Relaxed surfaces of Y3CoNi2Al3 (P-62m)

Miller indices refer to the conventional cell with roughly a = 6.9 Å, c = 3.8 Å. A slab's termination, or an adsorbate's site, needn't be the most stable one. Unless it was free, the lattice is the bulk crystal's, which may come from another functional.

A (11-20) slab (9 Al, 3 Co, 6 Ni and 9 Y atoms), relaxed in PBEsol with the first 9 atoms held:
27
Lattice="3.8132 0 0 0 11.9709 0 0 0 24.6373" pbc="T T F"
Al 1.907 5.985 11.106
Y 0 3.494 11.285
Y 0 8.477 11.285
Y 0 0 12.144
Ni 1.907 1.995 12.723
Co 0 5.985 12.723
Ni 1.907 9.976 12.723
Al 1.907 4.585 13.532
Al 1.907 7.386 13.532
Al 1.907 0 7.81
Y 0 2.443 7.904
Y 0 9.528 7.904
Y 0 5.985 8.746
Co 0 0 9.324
Ni 1.907 3.942 9.277
Ni 1.907 8.029 9.277
Al 1.907 1.427 10.11
Al 1.907 10.544 10.11
Al 1.907 0 14.448
Y 0 2.501 14.709
Y 0 9.47 14.709
Y 0 5.985 15.624
Ni 1.907 3.842 15.991
Ni 1.907 8.129 15.991
Co 0 0 16.071
Al 1.907 1.375 16.843
Al 1.907 10.596 16.843

A (11-21) slab (15 Al, 5 Co, 10 Ni and 15 Y atoms), relaxed in PBEsol with the first 15 atoms held:
45
Lattice="7.8936 0 0 -1.1836 7.8043 0 0 0 26.9049" pbc="T T F"
Co 5.526 6.428 11.491
Al 0.445 0.518 11.573
Ni 4.605 2.296 12.771
Ni 1.58 4.897 12.771
Y 7.293 3.122 12.986
Y 1.993 7.678 12.986
Al 6.215 0.196 13.37
Al -0.738 6.174 13.37
Y 4.267 4.963 13.622
Co 0.658 0.766 14.052
Al 2.288 2.661 14.134
Ni 6.447 4.439 15.332
Ni 3.422 7.04 15.332
Y 5.019 2.017 15.547
Y 1.241 5.265 15.547
Ni 5.64 0.626 7.92
Y 6.07 3.453 7.869
Ni -0.227 5.671 7.92
Y 2.503 6.519 7.869
Al 3.481 1.877 8.292
Al 1.334 3.723 8.292
Y 0.544 0.632 8.521
Co 3.638 4.232 8.981
Al 5.313 6.18 8.972
Ni 2.775 0.126 10.076
Ni -0.291 2.763 10.076
Y 5.47 0.979 10.465
Y 0.147 5.555 10.465
Al 5.309 4.032 10.805
Al 3.19 5.853 10.805
Y 2.409 2.802 11.088
Al 2.287 0.493 15.931
Al 0.144 2.335 15.931
Y 6.108 7.104 16.139
Al 4.142 4.818 16.585
Co 2.466 2.868 16.672
Ni 6.461 1.405 17.963
Ni 0.421 6.599 17.963
Y 6.848 4.178 18.108
Y 3.104 7.397 18.108
Al 4.202 2.768 18.497
Al 2.106 4.57 18.497
Y 1.263 1.468 18.638
Co 4.479 5.21 18.851
Al 6.022 7.005 19.099

A (10-10) slab (9 Al, 3 Co, 6 Ni and 9 Y atoms), relaxed in PBEsol with the first 12 atoms held:
27
Lattice="3.8132 0 0 0 6.9114 0 0 0 32.6619" pbc="T T F"
Al 1.907 2.647 13.041
Ni 1.907 0 13.635
Y 0 4.894 14.131
Y 0 1.438 15.135
Ni 1.907 3.456 15.631
Al 1.907 6.103 16.225
Co 0 0 17.626
Al 1.907 1.617 17.626
Y 0 4.035 17.626
Al 1.907 6.103 19.026
Ni 1.907 3.456 19.621
Y 0 1.438 20.117
Ni 1.907 3.334 7.917
Y 0 1.466 8.216
Y 0 4.88 9.145
Ni 1.907 0.027 9.712
Al 1.907 2.645 10.257
Y 0 0.573 11.63
Co 0 3.447 11.609
Al 1.907 5.078 11.629
Y 0 4.922 21.095
Ni 1.907 0.082 21.774
Al 1.907 2.673 22.148
Al 1.907 5.158 23.491
Co 0 3.588 23.591
Y 0 0.742 23.689
Al 1.907 2.942 24.869

A (20-21) slab (15 Al, 5 Co, 10 Ni and 15 Y atoms), relaxed in PBEsol with the first 16 atoms held:
45
Lattice="6.9114 0 0 3.4557 9.6948 0 0 0 26.2888" pbc="T T F"
Al 5.294 7.499 11.576
Ni 6.911 2.036 12.361
Y 5.473 4.461 12.359
Al 7.72 6.635 12.678
Al 4.264 1.669 12.828
Co 6.911 8.999 12.753
Y 9.788 8.999 12.753
Y 2.017 3.842 13.148
Ni 3.456 6.267 13.146
Al 1.838 0.804 13.93
Ni 6.911 5.036 14.715
Y 5.473 7.461 14.713
Al 7.72 9.634 15.032
Co 3.456 2.304 15.107
Y 6.332 2.304 15.107
Al 4.264 4.669 15.183
Y 8.83 8.231 7.751
Ni 3.26 5.712 7.881
Al 0.843 0.642 8.048
Y 2.82 2.967 8.019
Al 7.742 5.285 8.166
Co 7.037 2.928 8.275
Y 5.437 7.478 8.465
Ni 3.273 0.152 8.554
Al 5.252 4.493 9.129
Ni 3.456 8.744 9.897
Y 5.443 1.46 9.96
Al 7.738 3.633 10.387
Y 2.866 6.031 10.421
Co 6.852 6.006 10.35
Al 7.686 8.371 10.486
Ni 3.454 3.28 10.72
Y 2.022 0.867 10.857
Y 8.912 6.852 15.434
Ni 3.475 9.297 15.571
Al 1.814 3.818 16.372
Y 2.054 0.784 17.034
Ni 6.919 8.014 17.191
Co 3.434 5.397 17.319
Al 4.278 3.049 17.365
Y 6.283 5.324 17.49
Al 4.335 7.684 17.521
Ni 6.776 2.623 17.625
Y 5.455 0.164 17.761
Al 8.82 6.859 18.389

A (21-30) slab (15 Al, 5 Co, 10 Ni and 15 Y atoms), relaxed in PBEsol with the first 18 atoms held:
45
Lattice="3.8132 0 0 0 18.2859 0 0 0 27.291" pbc="T T F"
Co 0 1.306 11.795
Y 0 10.011 12.175
Al 1.907 2.834 12.325
Y 0 13.605 12.358
Al 1.907 7.531 12.47
Ni 1.907 15.674 12.549
Al 1.907 0.084 12.854
Y 0 5.119 13.116
Ni 1.907 11.755 13.304
Co 0 7.837 14.058
Y 0 16.542 14.437
Y 0 1.85 14.62
Al 1.907 9.365 14.587
Al 1.907 14.062 14.732
Ni 1.907 3.918 14.812
Al 1.907 6.614 15.116
Y 0 11.65 15.378
Ni 1.907 0 15.566
Y 0 15.208 7.81
Al 1.907 12.776 8.095
Y 0 10.399 8.648
Ni 1.907 16.896 8.951
Co 0 13.164 9.569
Y 0 3.375 9.988
Al 1.907 14.628 10.125
Al 1.907 0.865 10.201
Y 0 7.069 10.158
Ni 1.907 9.192 10.285
Al 1.907 11.825 10.619
Y 0 16.852 10.861
Ni 1.907 5.146 11.064
Co 0 14.449 16.41
Y 0 4.799 16.662
Al 1.907 15.949 16.832
Al 1.907 2.304 16.881
Y 0 8.388 16.909
Ni 1.907 10.523 16.87
Al 1.907 13.081 17.317
Y 0 18.199 17.615
Ni 1.907 6.361 17.665
Co 0 2.604 18.473
Al 1.907 4.093 18.971
Y 0 14.97 18.99
Ni 1.907 17.06 19.129
Al 1.907 1.391 19.497

A (21-31) slab (18 Al, 6 Co, 12 Ni and 18 Y atoms), relaxed in PBEsol with the first 22 atoms held:
54
Lattice="7.8936 0 0 0.6585 10.2712 0 0 0 26.6496" pbc="T T F"
Co 6.71 0.582 11.217
Al 7.155 8.363 11.155
Ni 4.605 4.458 11.541
Y 7.293 5.311 11.543
Y 4.267 7.253 11.701
Y 3.177 2.166 12.353
Al 6.215 2.573 12.645
Al 2.288 5.151 12.77
Ni 3.422 9.69 12.838
Al 0.445 0.805 13.1
Co 0.658 3.295 13.163
Ni 6.447 7.171 13.487
Y 1.241 8.025 13.489
Y 6.109 9.966 13.646
Y 5.019 4.879 14.299
Al 8.057 5.287 14.591
Al 4.13 7.864 14.715
Ni 4.605 2.133 14.784
Al 2.288 3.518 15.046
Co 2.501 6.008 15.108
Y 2.425 0.467 15.434
Ni 8.289 9.884 15.433
Y 4.353 10.008 7.8
Ni 1.636 9.318 7.935
Y 0.608 1.857 7.988
Y 7.964 7.053 8.424
Al 3.175 7.436 8.786
Al 7.232 9.941 8.898
Ni 7.508 4.271 9.09
Al 5.327 5.702 9.194
Co 5.496 8.161 9.308
Ni 2.767 1.654 9.61
Y 5.451 2.582 9.596
Y 2.364 4.503 9.792
Y 2.013 9.75 10.454
Al 5.047 10.139 10.73
Al 0.429 2.449 10.849
Ni 1.543 6.947 10.778
Y 7.303 2.418 15.547
Y 6.889 7.578 16.19
Al 5.356 0.325 16.525
Al 2.021 7.975 16.637
Ni 6.427 4.843 16.837
Al 4.242 6.335 17.007
Co 4.312 8.802 17.009
Y 4.255 3.148 17.365
Ni 1.564 2.291 17.48
Y 1.199 5.119 17.483
Y 0.775 10.25 18.187
Al 3.249 0.497 18.395
Ni 8.1 7.665 18.426
Al 7.148 2.947 18.454
Co 5.596 1.127 18.681
Al 5.946 8.909 18.745
